Relaxed structures: Fm-3m NbN(100) on I4/mmm SrO2(001)

5 cells of NbN(100) on 4 of SrO2(001), with [031] along [100]; the film is strained by +1.4% and +1.4% in the plane and −0.2% along its normal. The learned potential PET-MAD placed the film on the substrate, for up to three pairs of terminations. DFT then relaxed up to 6 Å on each side of the interface, with the rest of the substrate held and the rest of the film rigid, and the same atoms of each slab alone.

The interface (30 N, 30 Nb, 48 O and 24 Sr atoms), relaxed in r2SCAN+rVV10:
132
Lattice="7.0633 0 0 0 7.0633 0 0 0 46.08" pbc="T T F"
O 3.528 3.525 7.011
O 7.059 3.525 7.011
O 3.528 7.056 7.011
O 7.059 7.056 7.011
Sr 1.762 1.759 7.809
Sr 5.294 1.759 7.809
Sr 1.762 5.291 7.809
Sr 5.294 5.291 7.809
O 3.528 3.525 8.519
O 7.06 3.525 8.519
O 3.528 7.057 8.519
O 7.06 7.057 8.519
O 1.756 1.771 10.363
O 5.288 1.771 10.363
O 1.756 5.303 10.363
O 5.288 5.303 10.363
Sr 3.527 0.001 11.114
Sr 7.059 0.001 11.114
Sr 3.527 3.532 11.114
Sr 7.059 3.532 11.114
O 1.766 1.766 11.854
O 5.298 1.766 11.854
O 1.766 5.298 11.854
O 5.298 5.298 11.854
O 0 0 13.676
O 3.532 0 13.676
O 0 3.532 13.676
O 3.532 3.532 13.676
Sr 1.766 1.766 14.425
Sr 5.298 1.766 14.425
Sr 1.766 5.298 14.425
Sr 5.298 5.298 14.425
O 0 0 15.174
O 3.532 0 15.174
O 0 3.532 15.174
O 3.532 3.532 15.174
O 1.766 1.766 16.996
O 5.298 1.766 16.996
O 1.766 5.298 16.996
O 5.298 5.298 16.996
Sr 0 0 17.745
Sr 3.532 0 17.745
Sr 0 3.532 17.745
Sr 3.532 3.532 17.745
O 1.766 1.766 18.494
O 5.298 1.766 18.494
O 1.766 5.298 18.494
O 5.298 5.298 18.494
O 0 0 20.317
O 3.532 0 20.317
O 0 3.532 20.317
O 3.532 3.532 20.317
Sr 5.303 1.767 20.909
Sr 5.298 5.295 20.86
Sr 1.761 1.765 21.177
Sr 1.753 5.298 21.253
O 3.682 3.549 21.81
O 6.899 3.56 21.789
O 3.692 7.046 21.785
O 6.901 7.04 21.813
O 1.727 1.783 23.538
O 1.757 5.321 23.675
Sr 0.03 3.541 24.216
Sr 3.606 6.858 24.171
Sr 0.329 0.125 24.415
Sr 3.29 3.385 24.368
O 5.262 1.732 24.595
O 5.431 5.29 24.92
O 6.064 1.86 25.866
O 4.318 5.091 25.897
O 2.445 0.6 26.03
O 1.539 3.583 26.05
Nb 2.784 0.704 27.773
Nb 1.397 3.548 27.817
N 3.528 2.803 27.934
N 6.434 4.264 27.883
Nb 5.607 2.1 27.97
Nb 4.389 4.91 27.977
N 4.94 7.052 27.991
N 0.725 1.446 28.051
N 2.146 5.644 28.07
Nb 0.071 6.411 28.199
N 2.889 0.784 30.123
Nb 3.715 2.894 30.124
Nb 6.183 4.113 30.054
Nb 4.872 0.052 30.175
Nb 0.792 1.203 30.188
N 5.779 2 30.175
N 1.418 3.538 30.159
N 4.137 5.057 30.192
Nb 2.001 5.746 30.18
N 6.894 6.228 30.254
N 3.392 2.693 32.321
Nb 1.423 3.666 32.318
N 6.476 4.312 32.278
N 2.341 5.57 32.341
Nb 2.704 0.587 32.358
N 0.637 1.535 32.363
Nb 5.564 2.233 32.379
Nb 4.376 4.712 32.36
Nb 0.206 6.389 32.375
N 4.982 7.032 32.393
N 2.823 0.685 34.518
Nb 0.704 1.392 34.518
N 5.648 2.098 34.518
Nb 3.529 2.804 34.518
N 1.41 3.511 34.518
Nb 6.355 4.217 34.518
N 4.236 4.923 34.518
Nb 2.117 5.63 34.518
N 7.061 6.336 34.518
Nb 4.942 7.042 34.518
N 0.71 1.396 36.675
N 3.535 2.808 36.675
N 6.36 4.221 36.675
N 2.122 5.634 36.675
N 4.948 7.046 36.675
Nb 2.829 0.688 36.843
Nb 5.655 2.101 36.843
Nb 1.417 3.513 36.843
Nb 4.242 4.926 36.843
Nb 0.004 6.339 36.843
Nb 0.713 1.394 38.763
Nb 3.539 2.807 38.763
Nb 6.364 4.22 38.763
Nb 2.126 5.632 38.763
Nb 4.951 7.045 38.763
N 2.835 0.689 39.032
N 5.66 2.102 39.032
N 1.422 3.514 39.032
N 4.247 4.927 39.032
N 0.009 6.34 39.032

The strained slab of Fm-3m NbN(100) alone (30 N and 30 Nb atoms), relaxed in r2SCAN+rVV10:
60
Lattice="7.0633 0 0 0 7.0633 0 0 0 25.6" pbc="T T F"
N 2.164 5.585 7.141
N 0.669 1.415 7.227
N 3.478 2.748 7.165
N 6.378 4.241 7.2
N 4.963 7.023 7.303
Nb 2.756 0.603 7.493
Nb 5.576 2.16 7.501
Nb 1.423 3.528 7.463
Nb 4.267 4.831 7.499
Nb 0.087 6.354 7.508
Nb 3.679 2.867 9.426
Nb 2.038 5.745 9.426
Nb 4.9 0.026 9.488
Nb 0.777 1.231 9.47
N 1.423 3.498 9.493
Nb 6.225 4.132 9.47
N 2.899 0.784 9.593
N 5.763 2.002 9.599
N 4.154 5.035 9.586
N 6.93 6.239 9.593
N 3.437 2.655 11.639
N 2.225 5.531 11.646
N 0.586 1.521 11.679
N 6.481 4.3 11.684
Nb 2.598 0.565 11.79
Nb 5.522 2.268 11.79
Nb 1.5 3.526 11.783
Nb 4.318 4.717 11.78
Nb 0.153 6.433 11.784
N 4.928 7.037 11.763
N 2.801 0.686 13.9
Nb 0.682 1.392 13.9
N 5.626 2.098 13.9
Nb 3.507 2.805 13.9
N 1.388 3.511 13.9
Nb 6.332 4.217 13.9
N 4.213 4.924 13.9
Nb 2.094 5.63 13.9
N 7.039 6.336 13.9
Nb 4.92 7.043 13.9
N 0.687 1.396 16.057
N 3.513 2.809 16.057
N 6.338 4.221 16.057
N 2.1 5.634 16.057
N 4.925 7.047 16.057
Nb 2.807 0.689 16.225
Nb 5.633 2.101 16.225
Nb 1.395 3.514 16.225
Nb 4.22 4.926 16.225
Nb 7.045 6.339 16.225
Nb 0.691 1.395 18.145
Nb 3.516 2.807 18.145
Nb 6.342 4.22 18.145
Nb 2.104 5.633 18.145
Nb 4.929 7.045 18.145
N 2.812 0.689 18.414
N 5.638 2.102 18.414
N 1.4 3.515 18.414
N 4.225 4.927 18.414
N 7.05 6.34 18.414
